Relaxed structures: Fm-3m Ir(110) on Fd-3m Si(111)

5 cells of Ir(110) on 4 of Si(111), with [001] along [10-1]; the film is strained by +0.2% and −1.8% in the plane and +0.5% along its normal. The learned potential PET-MAD placed the film on the substrate, for up to three pairs of terminations. DFT then relaxed up to 6 Å on each side of the interface, with the rest of the substrate held and the rest of the film rigid, and the same atoms of each slab alone.

The interface (H4Ir45Si64), relaxed in r2SCAN+rVV10:
113
Lattice="3.8403 0 0 0 13.3032 0 0 0 50.4" pbc="T T F"
H 0.012 0.006 6.902
H 1.932 3.332 6.902
H 0.012 6.657 6.902
H 1.932 9.983 6.902
Si 0.009 0.004 8.396
Si 1.929 3.33 8.396
Si 0.009 6.655 8.396
Si 1.929 9.981 8.396
Si 1.928 1.111 9.152
Si 0.008 4.437 9.152
Si 1.928 7.763 9.152
Si 0.008 11.088 9.152
Si 1.929 1.112 11.501
Si 0.009 4.438 11.501
Si 1.929 7.764 11.501
Si 0.009 11.09 11.501
Si 0.01 2.22 12.281
Si 1.93 5.546 12.281
Si 0.01 8.872 12.281
Si 1.93 12.198 12.281
Si 0 2.217 14.627
Si 1.92 5.543 14.627
Si 0 8.869 14.627
Si 1.92 12.195 14.627
Si 0 0 15.411
Si 1.92 3.326 15.411
Si 0 6.652 15.411
Si 1.92 9.977 15.411
Si 0 0 17.763
Si 1.92 3.326 17.763
Si 0 6.652 17.763
Si 1.92 9.977 17.763
Si 1.92 1.109 18.547
Si 0 4.434 18.547
Si 1.92 7.76 18.547
Si 0 11.086 18.547
Si 1.92 1.109 20.899
Si 0 4.434 20.899
Si 1.92 7.76 20.899
Si 0 11.086 20.899
Si 0 2.217 21.683
Si 1.92 5.543 21.683
Si 0 8.869 21.683
Si 1.92 12.195 21.683
Si 0 2.217 24.034
Si 1.92 5.543 24.034
Si 0 8.869 24.034
Si 1.92 12.195 24.034
Si 0 0 24.818
Si 1.92 3.326 24.818
Si 0 6.652 24.818
Si 1.92 9.977 24.818
Si 1.943 9.93 27.093
Si 1.872 3.229 27.2
Si 3.814 6.66 27.153
Si 3.814 0.016 27.274
Si 3.785 4.414 27.795
Si 0.027 11.036 27.801
Si 1.892 7.751 27.985
Si 1.882 1.063 28.254
Si 3.594 5.029 29.99
Si 0.584 10.793 30.04
Si 1.78 8.669 30.201
Si 1.659 6.085 30.731
Si 1.696 1.065 30.772
Si 2.454 11.77 31.021
Si 3.576 3.521 31.745
Si 3.557 9.19 31.804
Ir 1.595 7.769 32.394
Ir 1.658 2.47 32.62
Ir 1.733 13.129 32.783
Ir 1.684 5.132 32.857
Ir 1.688 10.438 32.852
Ir 3.614 1.126 34.187
Ir 3.602 3.828 34.18
Ir 3.591 6.466 34.162
Ir 3.598 9.129 34.227
Ir 3.613 11.82 34.165
Ir 1.683 2.478 35.492
Ir 1.685 5.144 35.535
Ir 1.675 7.793 35.478
Ir 1.688 10.457 35.522
Ir 1.687 13.126 35.495
Ir 3.604 1.151 36.888
Ir 3.602 3.811 36.907
Ir 3.6 6.47 36.889
Ir 3.602 9.127 36.92
Ir 3.603 11.788 36.886
Ir 1.682 2.48 38.255
Ir 1.682 5.141 38.255
Ir 1.682 7.802 38.255
Ir 1.682 10.462 38.255
Ir 1.682 13.123 38.255
Ir 3.603 1.15 39.577
Ir 3.603 3.811 39.577
Ir 3.603 6.471 39.577
Ir 3.603 9.132 39.577
Ir 3.603 11.793 39.577
Ir 1.684 2.479 40.96
Ir 1.684 5.14 40.96
Ir 1.684 7.801 40.96
Ir 1.684 10.461 40.96
Ir 1.684 13.122 40.96
Ir 3.606 1.15 42.361
Ir 3.606 3.81 42.361
Ir 3.606 6.471 42.361
Ir 3.606 9.132 42.361
Ir 3.606 11.792 42.361
Ir 1.687 2.48 43.569
Ir 1.687 5.141 43.569
Ir 1.687 7.801 43.569
Ir 1.687 10.462 43.569
Ir 1.687 13.123 43.569

The strained slab of Fm-3m Ir(110) alone (Ir45), relaxed in r2SCAN+rVV10:
45
Lattice="3.8403 0 0 0 13.3032 0 0 0 24" pbc="T T F"
Ir 1.637 2.452 6.681
Ir 1.637 5.113 6.681
Ir 1.637 7.773 6.682
Ir 1.637 10.434 6.682
Ir 1.637 13.095 6.682
Ir 3.557 1.122 7.897
Ir 3.557 3.783 7.897
Ir 3.557 6.443 7.897
Ir 3.557 9.104 7.897
Ir 3.557 11.765 7.897
Ir 1.637 2.453 9.306
Ir 1.637 5.113 9.306
Ir 1.637 7.774 9.306
Ir 1.637 10.435 9.306
Ir 1.637 13.095 9.306
Ir 3.557 1.122 10.652
Ir 3.557 3.783 10.652
Ir 3.557 6.443 10.652
Ir 3.557 9.104 10.652
Ir 3.557 11.764 10.652
Ir 1.636 2.452 12.009
Ir 1.636 5.113 12.009
Ir 1.636 7.774 12.009
Ir 1.636 10.434 12.009
Ir 1.636 13.095 12.009
Ir 3.557 1.122 13.331
Ir 3.557 3.783 13.331
Ir 3.557 6.443 13.331
Ir 3.557 9.104 13.331
Ir 3.557 11.765 13.331
Ir 1.638 2.451 14.713
Ir 1.638 5.112 14.713
Ir 1.638 7.773 14.713
Ir 1.638 10.433 14.713
Ir 1.638 13.094 14.713
Ir 3.56 1.122 16.114
Ir 3.56 3.782 16.114
Ir 3.56 6.443 16.114
Ir 3.56 9.104 16.114
Ir 3.56 11.764 16.114
Ir 1.642 2.452 17.322
Ir 1.642 5.113 17.322
Ir 1.642 7.773 17.322
Ir 1.642 10.434 17.322
Ir 1.642 13.095 17.322
